Relaxed structures: amorphous SiO2/HfO2 with an oxide layer of 50% Li and 50% Y

Each slab has the added oxide between SiO2 below and HfO2 above. Learned potentials melted, quenched and relaxed it. DFT then relaxed only its middle, for up to 12 steps.

A slab (Hf24Li4O104Si24Y4), relaxed in r2SCAN:
160
Lattice="10.5 0 0 0 10.5 0 0 0 28" pbc="T T F"
O 8.869 8.301 5.106
O 10.175 5.834 5.227
O 0.759 0.532 5.363
O 0.396 3.266 5.409
O 6.502 7.397 5.353
O 6.655 10.052 5.356
O 6.299 2.237 5.492
O 8.28 4 5.507
O 0.887 8.255 5.668
Si 10.03 7.358 5.794
Si 7.415 8.677 5.75
Si 9.808 4.388 5.902
O 5.803 4.938 5.905
Si 6.811 3.659 6.099
Si 0.844 1.93 6.214
Si 6.358 0.833 6.337
Si 0.954 9.727 6.349
Si 6.037 6.415 6.548
O 2.39 1.992 6.777
O 2.43 9.941 7.017
O 4.859 0.7 7.053
O 7.738 0.859 7.236
O 4.779 7.23 7.19
O 10.222 1.77 7.413
O 9.678 7.114 7.357
O 7.6 8.695 7.393
O 10.159 9.803 7.371
Si 3.263 0.778 7.487
O 9.866 4.404 7.516
O 6.827 3.411 7.695
O 7.197 6.24 7.707
Si 9.21 0.554 7.883
Si 8.287 7.394 8.125
O 2.878 5.903 8.258
O 4.265 3.652 8.514
Si 3.914 7.117 8.533
Si 0.119 4.42 8.934
Si 5.839 3.483 8.971
O 3.175 0.934 9.088
O 1.619 3.776 9.057
O 2.955 8.288 9.143
Si 3.058 4.543 9.151
O 0.397 5.966 9.29
O 9.001 0.243 9.468
O 6.027 2.023 9.636
O 5.059 6.917 9.651
O 8.653 7.443 9.682
O 9.596 3.88 10.098
O 6.185 4.631 10.07
Si 10.107 6.954 10.255
O 0.604 8.171 10.532
O 3.657 4.961 10.641
Si 2.238 8.348 10.611
Si 3.016 0.808 10.678
Si 5.168 5.736 10.763
Si 8.821 0.085 11.097
Si 5.971 1.454 11.13
O 2.347 9.91 11.122
O 7.174 0.377 11.337
O 2.023 1.921 11.292
O 4.506 0.774 11.364
O 9.971 1.12 11.64
O 9.771 6.051 11.579
Si 9.582 4.415 11.651
O 2.855 7.542 11.814
O 8.865 9.172 11.897
O 6.128 2.654 12.183
O 5.557 6.4 12.157
Si 0.702 1.964 12.28
O 0.326 3.603 12.35
O 8.224 4.194 12.492
Li 3.707 6.302 12.945
Li 9.914 7.623 12.888
Y 7.003 8.459 12.917
Li 2.828 9.06 12.865
Si 7.312 3.055 13.222
O 8.217 1.768 13.588
O 1.144 1.63 13.773
O 8.154 7.06 13.845
O 0.448 6.252 13.988
O 6.554 3.289 14.648
O 2.901 5.869 14.611
O 2.309 9.071 14.57
O 6.683 9.869 14.641
Y 1.51 4.108 14.674
O 3.32 2.762 15.097
O 9.81 4.022 15.096
Hf 9.289 6.035 15.073
Hf 1.742 7.305 15.28
Y 2.268 0.642 15.436
Hf 7.462 1.265 15.357
O 10.155 7.816 15.773
Hf 4.903 3.344 16.044
O 5.87 1.494 16.529
O 4.942 5.221 16.567
O 0.826 5.323 16.674
O 8.276 0.002 16.782
O 8.473 5.397 16.842
Y 6.075 9.323 16.794
O 3.971 10.409 16.802
O 1.088 2.483 16.901
O 8.254 2.514 16.882
O 0.792 10.318 16.923
Hf 9.883 3.774 17.174
O 2.063 7.612 17.284
Hf 9.691 9.026 17.259
O 7.773 8.066 17.47
O 4.839 7.91 17.835
Li 3.193 8.984 17.774
O 4.204 2.922 17.916
Hf 4.651 6.054 18.3
Hf 4.523 1.103 18.366
Hf 0.931 1.18 18.433
Hf 1.118 6.314 18.433
Hf 8.219 1.25 18.481
Hf 8.216 6.435 18.508
O 10.017 7.642 18.64
O 9.839 2.444 18.815
O 6.365 0.219 18.861
O 9.881 5.107 18.947
O 2.741 0.281 19
O 2.836 5.402 18.994
O 6.454 5.458 18.991
O 9.743 10.432 18.956
O 1.089 1.241 20.623
O 4.593 1.236 20.622
O 8.097 1.24 20.626
O 1.093 6.491 20.635
O 4.595 6.486 20.631
O 8.1 6.489 20.63
O 1.096 3.964 20.83
O 4.592 3.96 20.82
O 8.098 3.963 20.825
O 1.097 9.211 20.822
O 4.598 9.209 20.817
O 8.101 9.211 20.82
Hf 2.845 5.078 21.118
Hf 6.345 5.077 21.111
Hf 9.847 5.08 21.119
Hf 2.847 10.326 21.102
Hf 6.349 10.327 21.105
Hf 9.848 10.33 21.108
Hf 1.094 2.488 22.212
Hf 4.593 2.488 22.208
Hf 8.095 2.491 22.212
Hf 1.097 7.745 22.217
Hf 4.598 7.742 22.212
Hf 8.1 7.743 22.213
O 2.843 1.195 22.573
O 6.344 1.196 22.578
O 9.845 1.198 22.583
O 2.847 3.637 22.645
O 6.341 3.637 22.635
O 9.844 3.639 22.645
O 2.847 6.449 22.589
O 6.35 6.447 22.583
O 9.846 6.45 22.593
O 2.85 8.892 22.636
O 6.348 8.889 22.634
O 9.848 8.894 22.64

A slab (Hf24Li4O104Si24Y4), relaxed in r2SCAN:
160
Lattice="10.5 0 0 0 10.5 0 0 0 28" pbc="T T F"
O 4.819 0.511 5.266
O 2.461 5.691 5.429
O 5.513 8.206 5.418
O 1.726 8.403 5.533
O 7.354 10.024 5.534
O 10.147 10.12 5.506
O 2.208 0.648 5.594
O 3.628 3.132 5.62
O 5.112 5.533 5.606
O 7.657 6.452 5.571
O 10.402 6.494 5.8
Si 3.611 1.467 5.942
Si 5.764 9.775 5.861
Si 3.704 4.766 6.032
Si 6.106 6.777 6.01
Si 1.202 9.896 6.012
Si 1.471 6.856 6.067
Si 8.765 9.824 6.35
Si 8.962 6.721 6.542
O 8.879 8.307 6.946
O 8.666 0.412 7.54
O 3.866 1.414 7.543
O 5.441 9.821 7.468
O 6.324 6.992 7.615
O 1.096 9.805 7.617
O 8.414 3.063 7.688
O 3.632 4.993 7.653
O 1.766 6.825 7.676
O 8.94 5.704 7.821
Si 7.987 1.631 8.337
Si 5.03 0.634 8.36
O 6.371 1.542 8.41
Si 3.048 6.274 8.498
Si 8.961 4.293 8.618
O 4.09 7.516 8.696
O 0.04 3.918 8.979
Si 5.785 7.127 9.094
Si 0.489 10.152 9.095
O 0.286 1.278 9.183
O 9.666 9.238 9.471
O 7.265 7.736 9.734
O 2.23 5.981 9.848
O 4.671 0.159 9.858
O 5.468 5.794 9.927
O 8.156 1.778 9.971
Si 0.552 2.687 9.966
O 8.161 4.377 10.024
Si 8.852 8.024 10.247
O 1.615 9.846 10.202
O 2.088 2.993 10.377
O 9.969 6.764 10.357
Si 7.523 3.065 10.765
O 5.951 3.403 10.848
Si 1.028 6.374 10.875
Si 5.333 4.877 11.267
O 10.304 2.615 11.417
Si 4.756 10.34 11.454
O 3.798 4.613 11.633
Si 2.355 3.891 11.738
O 1.489 7.683 11.686
Si 1.909 9.236 11.661
O 1.19 5.057 11.819
O 8.599 8.527 11.77
O 6.11 9.506 11.834
O 3.535 9.347 11.874
O 4.734 1.192 12.323
O 7.941 2.858 12.324
O 6.051 5.636 12.473
Si 7.44 9.172 12.739
Si 9.55 2.998 12.804
O 1.228 9.931 12.941
O 2.385 2.978 13.064
Li 6.737 1.421 13.158
O 9.686 4.506 13.328
O 7.99 10.461 13.507
Li 10.061 0.215 13.591
Li 5.174 7.182 13.604
Y 7.891 5.716 13.7
O 7.161 8.021 13.869
Hf 3.928 1.959 14.012
O 9.833 2.081 14.086
O 3.028 7.197 14.22
O 5.807 1.891 14.7
Y 2.293 9.133 14.714
O 4.319 3.889 14.839
O 9.302 6.73 14.944
O 3.693 0.262 15.002
Li 8.45 1.172 15.164
O 7.769 4.161 15.214
Hf 3.308 5.572 15.249
O 5.253 6.444 15.362
Hf 8.629 8.434 15.53
O 9.901 10 15.487
Y 10.012 4.002 15.616
Hf 6.05 3.469 16.046
O 1.48 5.078 16.001
O 6.992 9.209 16.593
Y 5.364 0.308 16.744
O 1.84 1.819 16.652
O 1.613 9.33 16.743
O 7.077 1.847 16.767
O 9.678 2.243 17.032
Hf 0.374 0.506 17.07
O 6.558 5.267 17.248
Hf 5.279 6.859 17.243
O 4.583 2.709 17.333
O 3.527 5.886 17.295
O 4.323 8.608 17.297
O 8.92 7.695 17.438
O 9.946 5.139 17.724
Hf 1.472 5.525 18
O 9.317 0.039 18.34
Hf 2.947 2.104 18.27
O 3.93 0.344 18.364
Hf 8.2 1.873 18.385
Hf 8.135 5.618 18.403
Hf 2.732 9.174 18.387
Hf 7.908 9.103 18.455
O 6.804 0.316 18.88
O 1.475 0.354 18.871
O 7.554 3.737 18.91
O 1.775 3.781 18.861
O 6.772 7.303 18.88
O 1.643 7.36 18.851
O 2.87 2.05 20.525
O 8.122 2.05 20.543
O 2.865 5.549 20.524
O 8.118 5.554 20.542
O 2.871 9.063 20.526
O 8.126 9.06 20.543
O 0.34 2.05 20.729
O 5.596 2.053 20.735
O 0.337 5.549 20.725
O 5.592 5.554 20.729
O 0.343 9.052 20.73
O 5.598 9.055 20.734
Hf 1.457 0.302 21.011
Hf 6.712 0.303 21.028
Hf 1.454 3.8 21.008
Hf 6.708 3.803 21.025
Hf 1.452 7.301 21.007
Hf 6.707 7.303 21.026
Hf 9.374 2.048 22.125
Hf 4.117 2.052 22.116
Hf 9.372 5.548 22.125
Hf 4.116 5.552 22.113
Hf 4.12 9.055 22.114
Hf 9.376 9.05 22.126
O 0.024 0.299 22.546
O 2.826 0.307 22.486
O 5.266 0.302 22.548
O 8.081 0.303 22.504
O 0.019 3.799 22.543
O 2.823 3.804 22.482
O 5.263 3.805 22.543
O 8.076 3.801 22.499
O 0.019 7.297 22.541
O 2.823 7.304 22.476
O 5.262 7.303 22.544
O 8.077 7.303 22.499

A slab (Hf24Li4O104Si24Y4), relaxed in r2SCAN:
160
Lattice="10.5 0 0 0 10.5 0 0 0 28" pbc="T T F"
O 3.032 5.545 5.08
O 1.016 7.548 5.114
O 3.666 2.724 5.157
O 10.329 9.98 5.305
O 8.821 7.913 5.381
O 4.324 0.111 5.541
O 6.169 8.656 5.505
O 1.853 0.997 5.688
O 6.963 6.157 5.745
O 3.54 8.05 5.742
O 9.912 2.078 5.801
Si 3.625 4.202 5.846
Si 2.386 6.914 5.762
Si 10.304 8.427 5.783
Si 3.38 1.358 6.008
Si 7.364 7.682 6.048
Si 0.332 0.782 6.123
Si 4.714 9.126 6.086
O 7.902 3.769 6.233
O 5.187 4.408 6.213
O 10.488 4.592 6.525
Si 6.7 4.818 6.591
Si 9.413 3.357 6.668
O 2.556 3.998 7.069
O 1.871 6.428 7.245
O 10.494 8.426 7.413
Si 1.29 4.928 7.481
O 3.558 1.579 7.615
O 7.48 7.823 7.648
O 0.295 0.471 7.727
O 4.841 9.188 7.687
O 9.469 2.91 8.229
O 6.757 5.049 8.202
Si 10.331 9.633 8.502
O 4.723 3.605 8.829
O 8.717 9.811 8.811
Si 4.172 2.057 9.019
O 0.817 4.636 8.998
Si 7.838 8.484 9.08
Si 5.113 9.665 9.192
O 5.143 0.772 9.394
Si 5.709 4.787 9.429
Si 10.167 3.519 9.543
O 4.769 6.125 9.738
O 6.479 9.033 9.797
O 0.585 9.43 9.851
O 4.001 8.827 10.049
O 3.065 1.964 10.19
Li 2.036 5.41 10.18
O 8.542 7.537 10.186
O 0.494 2.387 10.35
O 9.13 4.331 10.438
Li 2.199 9.646 10.468
O 6.507 4.321 10.737
Si 4.156 7.297 10.73
Li 8.78 0.409 10.883
O 7.912 1.993 10.907
O 2.558 6.963 10.943
Si 1.904 2.572 11.16
Si 7.891 3.524 11.211
O 2.132 4.146 11.429
Si 9.085 7.805 11.731
O 0.12 7.342 11.851
O 4.91 7.414 12.114
Si 1.664 7.597 12.216
O 8.629 9.316 12.187
O 2.127 9.125 12.313
O 1.927 1.912 12.624
O 8.168 3.92 12.764
O 8.207 6.888 12.77
Y 6.548 8.549 12.973
Y 2.038 4.45 13.549
O 2.023 6.667 13.497
Y 2.535 0.121 13.772
O 4.149 4.896 13.828
O 4.64 9.462 13.932
O 8.994 1.85 14.321
Si 8.334 3.314 14.253
O 6.877 10.423 14.316
O 4.572 1.476 14.363
O 6.24 7.074 14.648
Y 3.967 7.187 14.653
O 0.434 10.01 14.705
Hf 8.899 10.399 14.792
Si 5.356 0.116 14.855
Hf 4.847 3.445 14.923
O 6.838 3.438 14.888
Hf 8.082 6.498 14.854
O 9.307 4.432 15.027
O 8.7 8.296 15.108
O 2.65 3.377 15.327
O 2.647 8.916 15.343
Si 1.286 9.411 16.022
O 5.098 0.004 16.445
O 3.634 6.246 16.602
O 8.555 0.071 16.684
O 1.559 0.319 16.786
O 4.752 4.006 16.802
O 8.267 5.896 16.834
O 0.525 8.324 16.885
O 0.977 5.553 17.034
Hf 2.525 4.217 17.127
Li 9.223 8.797 17.061
Hf 9.71 4.293 17.223
O 0.9 3.06 17.685
O 8.649 2.794 17.788
O 6.046 7.606 18.219
Hf 4.764 0.488 18.344
O 6.171 2.028 18.296
O 3.391 2.318 18.27
Hf 8.148 1.008 18.427
Hf 4.215 6.792 18.434
Hf 1.384 1.22 18.503
Hf 0.677 7.032 18.464
Hf 7.742 6.685 18.61
Hf 5.051 3.538 18.681
O 9.323 7.878 18.672
O 2.559 7.704 18.756
O 10.024 0.385 18.988
O 3.308 4.946 18.961
O 9.789 5.303 18.988
O 6.348 5.047 19.059
O 6.494 10.257 19.055
O 2.944 10.439 19.067
O 1.156 1.178 20.67
O 4.663 1.18 20.665
O 8.166 1.174 20.674
O 1.152 6.425 20.671
O 4.661 6.425 20.667
O 8.158 6.424 20.67
O 1.156 3.901 20.859
O 4.659 3.903 20.86
O 8.157 3.896 20.86
O 8.166 9.15 20.862
O 1.16 9.153 20.862
O 4.664 9.155 20.85
Hf 2.913 10.272 21.148
Hf 6.417 10.273 21.149
Hf 2.907 5.021 21.152
Hf 6.41 5.021 21.154
Hf 9.905 5.02 21.152
Hf 9.913 10.273 21.16
Hf 4.66 2.438 22.249
Hf 4.66 7.69 22.244
Hf 1.159 2.436 22.251
Hf 8.159 2.436 22.255
Hf 1.157 7.687 22.251
Hf 8.159 7.685 22.252
O 2.915 1.148 22.616
O 6.411 1.149 22.618
O 9.914 1.147 22.631
O 2.908 6.4 22.617
O 6.41 6.399 22.623
O 9.907 6.396 22.623
O 2.908 3.589 22.679
O 6.408 3.59 22.684
O 9.907 3.588 22.68
O 2.914 8.839 22.674
O 6.408 8.84 22.674
O 9.91 8.838 22.687

A slab (Hf24Li4O104Si24Y4), relaxed in r2SCAN:
160
Lattice="10.5 0 0 0 10.5 0 0 0 28" pbc="T T F"
O 9.397 2.346 5.036
O 8.346 4.826 5.043
O 0.727 4.237 5.069
Si 9.644 3.925 5.438
O 1.41 1.772 5.505
O 10.32 10.194 5.527
O 6.551 6.678 5.649
O 3.377 3.662 5.713
Si 10.37 1.303 5.822
Si 1.814 3.294 5.916
O 2.364 9.515 6.031
Si 7.235 5.285 6.159
O 6.019 4.172 6.304
O 4.699 8.564 6.255
Si 0.819 9.331 6.481
O 4.219 6.012 6.574
Si 5.361 7.169 6.641
Si 4.443 4.417 6.697
O 0.429 7.787 6.81
O 9.6 4.135 7.024
Si 3.451 9.07 7.159
O 6.269 1.183 7.315
O 9.992 1.498 7.403
Li 7.892 1.829 7.401
O 1.483 3.366 7.514
O 7.773 5.666 7.669
O 2.749 7.837 7.997
O 0.869 9.965 7.981
Si 0.24 4.218 8.143
O 4.112 3.984 8.222
Si 1.226 7.245 8.158
O 5.928 7.349 8.169
O 4.053 10.207 8.162
O 0.948 5.666 8.254
Si 5.504 0.429 8.427
Si 10.428 0.563 8.657
Si 6.962 6.357 8.896
O 8.946 0.221 9.239
O 6.462 9.892 9.262
Li 2.916 1.059 9.458
O 4.836 1.363 9.598
O 10.161 3.949 9.636
O 6.054 5.27 9.622
O 0.728 7.746 9.575
O 0.854 1.397 9.653
Si 4.617 4.502 9.758
O 7.983 7.118 9.879
Si 7.651 10.46 10.192
O 3.418 5.294 10.428
O 7.141 1.393 10.816
O 5.143 3.411 10.888
O 0.38 9.865 10.865
Si 5.565 1.867 10.954
Si 0.719 8.304 11.075
O 2.518 0.847 11.307
Si 0.834 0.894 11.339
Si 10.19 3.877 11.281
Si 8.348 7.777 11.32
O 7.935 9.342 11.325
O 10.357 2.298 11.695
O 9.899 7.606 11.707
O 8.785 4.511 11.885
O 1.973 7.892 11.999
O 4.966 1.118 12.247
O 0.85 4.535 12.185
Y 2.659 5.765 12.351
O 7.649 6.919 12.491
Si 3.391 1.032 12.716
Li 3.738 8.496 12.687
O 4.601 6.681 12.889
O 0.626 0.548 12.981
Si 8.116 5.464 13.034
O 2.841 2.409 13.28
O 6.685 4.842 13.542
O 3.257 10.166 13.608
Y 0.846 2.629 13.986
Si 5.355 5.767 13.974
O 4.306 4.541 14.347
O 8.931 5.484 14.454
Hf 1.107 9.791 14.473
O 2.28 5.906 14.963
O 10.01 8.815 14.998
O 1.486 1.013 15.348
O 5.747 6.638 15.257
O 9.387 2.537 15.365
Li 3.851 9.535 15.437
Si 3.161 4.645 15.492
O 2.25 8.516 15.452
O 6.362 3.006 15.712
Hf 7.958 3.967 15.656
O 2.233 3.381 15.776
Y 9.213 7.358 16.246
Hf 2.376 7.102 16.735
O 7.354 8.379 16.817
O 3.8 5.303 16.92
O 3.887 0.238 16.966
O 7.52 5.591 17.006
O 7.626 0.573 17.107
O 0.517 6.119 17.135
O 4.16 8.043 17.105
Hf 2.141 1.565 17.176
Hf 9.399 1.55 17.204
Hf 5.923 7.094 17.208
O 0.426 0.178 17.263
Y 5.614 1.731 17.266
O 8.48 3.325 17.645
O 0.582 2.823 17.867
O 3.6 2.75 17.885
O 9.376 8.53 18.336
O 2.058 8.419 18.385
Hf 0.488 4.723 18.547
Hf 7.562 9.625 18.515
Hf 4.029 9.546 18.62
O 5.898 3.371 18.731
Hf 4.126 4.363 18.791
Hf 7.456 4.596 18.789
O 5.845 8.553 18.797
Hf 0.484 9.555 18.886
O 5.723 5.868 18.994
O 2.281 0.47 19.087
O 5.679 0.471 19.082
O 9.235 0.552 19.136
O 2.288 5.371 19.12
O 9.274 5.496 19.191
O 0.503 2.337 20.711
O 4.009 2.333 20.709
O 7.509 2.335 20.71
O 0.501 7.589 20.723
O 4.008 7.585 20.721
O 7.51 7.587 20.722
O 0.511 5.062 20.917
O 4.011 5.06 20.912
O 7.512 5.06 20.914
O 0.51 10.309 20.909
O 4.01 10.306 20.906
O 7.511 10.307 20.909
Hf 2.26 0.923 21.192
Hf 5.762 0.922 21.192
Hf 9.26 0.925 21.195
Hf 2.261 6.175 21.206
Hf 5.763 6.174 21.206
Hf 9.26 6.178 21.209
Hf 0.511 3.586 22.298
Hf 4.011 3.584 22.295
Hf 7.512 3.584 22.297
Hf 0.509 8.842 22.305
Hf 4.011 8.84 22.301
Hf 7.511 8.84 22.304
O 2.26 2.292 22.663
O 5.76 2.291 22.664
O 9.259 2.292 22.669
O 2.264 4.732 22.729
O 5.761 4.731 22.728
O 9.262 4.733 22.73
O 2.258 7.546 22.676
O 5.76 7.545 22.678
O 9.258 7.546 22.684
O 2.262 9.987 22.723
O 5.759 9.987 22.724
O 9.261 9.989 22.726

A slab (Hf24Li4O104Si24Y4), relaxed in r2SCAN:
160
Lattice="10.5 0 0 0 10.5 0 0 0 29" pbc="T T F"
O 9.19 0.723 5.493
O 6.332 1.3 5.473
O 3.861 0.31 5.636
O 1.359 10.039 5.719
O 3.289 8.157 5.9
O 3.444 5.372 6.052
Si 7.74 1.018 6.247
Si 4.929 1.329 6.326
Si 2.856 9.693 6.282
Si 10.483 0.13 6.364
O 4.402 2.863 6.407
Si 3.821 6.833 6.679
O 5.456 6.79 6.696
Si 3.469 4.04 7.002
O 7.414 4.981 6.966
O 7.447 10.14 7.029
O 1.947 3.514 7.052
O 8.003 7.577 7.062
O 0.426 1.409 7.235
O 7.867 2.301 7.234
O 9.841 3.925 7.2
O 9.927 9.384 7.238
Si 6.879 6.454 7.391
Si 0.567 2.962 7.626
Si 8.284 3.799 7.661
Si 8.409 9.022 7.667
O 5.157 0.792 7.86
O 3.045 9.826 7.912
O 3.082 6.84 8.157
O 3.98 4.497 8.507
O 5.314 8.679 8.68
Si 4.472 10.071 8.686
O 6.716 6.516 9.01
O 0.556 2.949 9.244
O 8.104 3.951 9.253
Si 3.373 5.795 9.342
O 8.279 9.181 9.259
O 9.935 0.515 9.807
Si 5.722 7.531 9.828
O 1.982 5.529 10.108
O 4.4 0.147 10.198
O 4.449 6.568 10.268
Si 0.077 1.906 10.41
Si 9.112 9.819 10.425
Si 8.712 4.054 10.757
O 9.902 5.177 10.892
O 6.319 8.23 11.103
O 9.341 2.608 11.161
O 1.169 1.372 11.447
Si 0.988 5.259 11.364
Si 4.738 1.055 11.528
O 6.07 2.023 11.496
O 3.577 2.195 11.61
O 7.516 4.281 11.816
O 9.075 9.283 11.857
O 1.415 3.826 11.966
Si 2.141 2.411 12.268
Li 4.797 8.397 12.42
O 1.138 6.403 12.491
Si 6.54 3.171 12.595
O 4.799 0.022 12.763
Y 7.506 7.56 12.928
O 5.467 6.702 13.096
O 5.332 4.044 13.203
Li 8.753 10.394 13.443
O 3.153 5.316 13.682
O 2.131 2.173 13.831
O 7.293 2.396 13.78
Si 4.783 5.452 13.837
Si 1.784 6.151 14.013
O 7.212 9.348 13.956
O 8.648 7.066 14.676
Hf 5.553 10.388 14.721
O 0.614 5.36 14.838
O 2.24 7.473 14.802
O 9.976 10.054 14.806
Li 0.706 3.473 14.983
O 4.18 1.279 15.424
Si 2.694 1.862 15.377
O 5.087 5.653 15.42
O 4.86 8.76 15.355
O 9.798 2.158 15.454
Li 1.097 8.842 15.534
O 1.612 0.715 15.809
Si 10.477 0.721 15.83
Hf 7.695 2.401 15.806
O 7.1 0.474 15.913
Y 8.421 8.973 16.048
O 2.357 3.27 16.086
Hf 9.629 6.078 16.13
O 8.302 4.412 16.392
Hf 3.699 7.436 16.401
O 5.968 3.226 16.508
O 10.373 7.829 16.717
Hf 6.245 5.243 17.084
O 10.013 0.152 17.263
O 7.802 7.018 17.281
O 2.908 8.821 17.457
O 2.599 6.043 17.592
O 5.114 6.849 17.722
O 7.974 2.127 17.831
O 0.002 5.128 17.819
Hf 1.932 4.005 18.021
Hf 5 2.432 18.216
O 0.422 2.65 18.304
Hf 9.099 3.733 18.431
O 4.919 4.491 18.447
O 3.122 2.264 18.495
O 5.583 0.396 18.627
Y 0.84 7.873 18.747
O 7.58 5.003 18.923
Hf 0.028 0.815 19.215
Y 3.664 9.756 19.316
O 1.483 10.038 19.326
Hf 3.876 6.074 19.409
Hf 7.58 6.944 19.391
Hf 7.372 1.019 19.497
O 8.882 10.263 19.49
O 2.525 4.674 19.77
O 9.358 7.59 19.826
O 6.013 2.543 19.931
O 2.695 7.717 19.893
O 9.112 2.407 19.98
O 5.789 7.677 19.961
O 0.566 1.151 21.552
O 4.062 1.152 21.553
O 7.565 1.151 21.553
O 0.566 6.402 21.556
O 4.063 6.401 21.557
O 7.562 6.403 21.556
O 0.563 3.673 21.744
O 4.064 3.674 21.749
O 7.564 3.674 21.747
O 0.564 8.923 21.747
O 4.067 8.926 21.746
O 7.563 8.923 21.75
Hf 2.313 2.556 22.037
Hf 5.813 2.556 22.037
Hf 9.314 2.555 22.037
Hf 2.315 7.806 22.04
Hf 5.813 7.804 22.043
Hf 9.314 7.805 22.041
Hf 0.564 5.139 23.135
Hf 4.063 5.14 23.138
Hf 7.564 5.139 23.136
Hf 0.565 10.39 23.133
Hf 4.065 10.39 23.134
Hf 7.565 10.389 23.136
O 2.313 1.179 23.51
O 5.815 1.174 23.504
O 9.314 1.175 23.506
O 2.314 6.43 23.512
O 5.811 6.425 23.512
O 9.314 6.426 23.51
O 2.311 3.988 23.564
O 5.815 3.984 23.566
O 9.314 3.986 23.564
O 2.315 9.24 23.563
O 5.813 9.234 23.571
O 9.315 9.236 23.567

A slab (Hf24Li4O104Si24Y4), relaxed in r2SCAN:
160
Lattice="10.5 0 0 0 10.5 0 0 0 28" pbc="T T F"
O 3.067 4.83 5.012
O 5.625 4.54 5.132
O 4.667 7.1 5.08
O 2.52 8.545 5.207
O 5.421 1.825 5.393
O 1.335 2.779 5.421
Si 4.436 5.567 5.526
O 0.04 7.7 5.542
O 4.965 9.688 5.524
O 0.708 10.421 5.464
O 9.241 5.176 5.652
Si 4.02 8.399 5.816
O 3.071 0.876 5.913
O 7.597 3.036 5.891
Si 1.106 8.886 5.924
Si 1.522 1.25 6.027
Si 5.995 3.208 5.997
Si 2.011 4.146 6.054
Si 4.64 0.647 6.158
Si 10.241 6.297 6.32
O 1.077 5.396 6.508
Si 8.636 4.002 6.622
O 4.352 5.691 7.147
O 9.753 3.099 7.363
O 2.792 3.655 7.407
O 3.855 8.33 7.446
O 5.402 3.393 7.521
O 1.115 1.322 7.572
O 1.316 8.785 7.551
O 5.012 0.699 7.742
O 9.558 6.74 7.739
O 7.817 4.798 7.778
Si 4.153 4.334 8.006
Si 10.461 2.067 8.38
Si 2.661 8.774 8.468
Si 8.626 5.834 8.708
O 9.564 0.8 8.951
O 3.13 10.147 9.169
Si 4.575 0.363 9.251
O 7.587 6.783 9.536
O 4.315 4.56 9.576
O 0.336 2.85 9.699
O 9.558 5.084 9.723
Li 0.813 4.599 9.809
O 2.184 7.869 9.782
O 5.688 9.884 9.904
O 4.354 1.662 10.2
O 6.883 3.619 10.231
Si 9.652 0.077 10.41
O 8.319 9.659 10.417
Si 5.565 4.375 10.655
O 0.463 9.645 10.76
Y 8.903 3.368 10.924
Si 6.836 9.617 11.012
Si 7.215 6.713 11.11
Si 1.365 8.327 11.144
O 5.872 5.832 11.286
O 9.438 1.192 11.567
Si 3.902 2.315 11.611
O 2.364 2.788 11.575
O 0.333 7.193 11.704
O 6.754 8.149 11.676
O 0.319 4.591 11.837
O 4.788 3.647 11.901
O 8.459 6.056 11.956
O 6.601 0.218 12.197
O 2.445 8.504 12.348
Si 10.038 5.984 12.427
Si 1.473 3.64 12.631
O 4.229 1.35 12.856
O 8.195 3.411 13.157
Si 5.395 0.318 13.305
Li 4.313 5.012 13.327
O 4.621 9.418 13.424
O 2.342 4.678 13.497
O 0.613 2.677 13.566
Y 9.195 1.605 13.694
Si 3.231 8.652 13.779
O 9.974 5.795 14.019
O 6.132 5.439 14.246
O 3.85 7.331 14.592
O 6.15 0.69 14.669
Hf 7.817 4.437 14.842
O 2.268 9.318 14.892
Li 1.418 0.939 15.265
Y 0.992 4.633 15.299
O 6.841 8.409 15.398
O 9.864 0.886 15.529
Hf 5.75 6.791 15.562
O 9.537 3.612 15.755
O 2.232 2.92 15.881
O 6.809 3.124 15.855
Hf 6.324 10.013 16.265
O 7.405 5.865 16.615
Y 2.77 8.029 16.64
O 4.477 9.594 16.775
O 1.362 6.21 16.894
Hf 9.699 2.088 17.064
O 4.465 6.589 17.107
O 7.801 0.889 17.231
O 1.038 1.042 17.404
O 4.516 1.641 17.551
Hf 2.527 2.533 17.716
Hf 6.419 2.574 17.717
O 0.585 3.543 18.126
O 8.268 3.447 18.259
O 6.371 9.464 18.376
O 5.86 4.27 18.494
Hf 7.753 5.43 18.547
O 2.603 9.293 18.518
O 3.006 4.265 18.568
Hf 1.133 5.436 18.701
O 9.74 9.283 18.678
Hf 4.41 10.458 18.722
Hf 4.458 5.668 18.889
Hf 0.93 10.308 18.952
Hf 8.07 10.323 18.987
O 9.674 5.976 19.159
O 9.676 1.323 19.331
O 2.72 1.188 19.408
O 6.293 1.272 19.413
O 2.684 6.63 19.402
O 6.28 6.582 19.398
Li 9.679 3.345 19.461
O 0.972 0.013 21.013
O 4.471 0.011 21.014
O 7.972 0.012 21.012
O 0.974 5.263 21.015
O 4.471 5.261 21.016
O 7.971 5.262 21.014
O 0.974 2.54 21.208
O 4.473 2.539 21.209
O 7.972 2.538 21.207
O 0.973 7.789 21.208
O 4.473 7.787 21.211
O 7.974 7.788 21.207
Hf 2.722 1.426 21.498
Hf 6.222 1.425 21.497
Hf 9.723 1.426 21.496
Hf 2.722 6.675 21.5
Hf 6.222 6.675 21.5
Hf 9.723 6.675 21.499
Hf 0.973 4.011 22.597
Hf 4.473 4.01 22.599
Hf 7.973 4.01 22.598
Hf 0.973 9.262 22.598
Hf 4.474 9.261 22.599
Hf 7.973 9.261 22.595
O 2.72 0.056 22.972
O 6.223 0.056 22.971
O 9.721 0.055 22.969
O 2.724 2.863 23.022
O 6.223 2.865 23.022
O 9.722 2.863 23.021
O 2.72 5.306 22.975
O 6.222 5.307 22.974
O 9.722 5.304 22.971
O 2.723 8.114 23.024
O 6.224 8.116 23.021
O 9.723 8.114 23.023
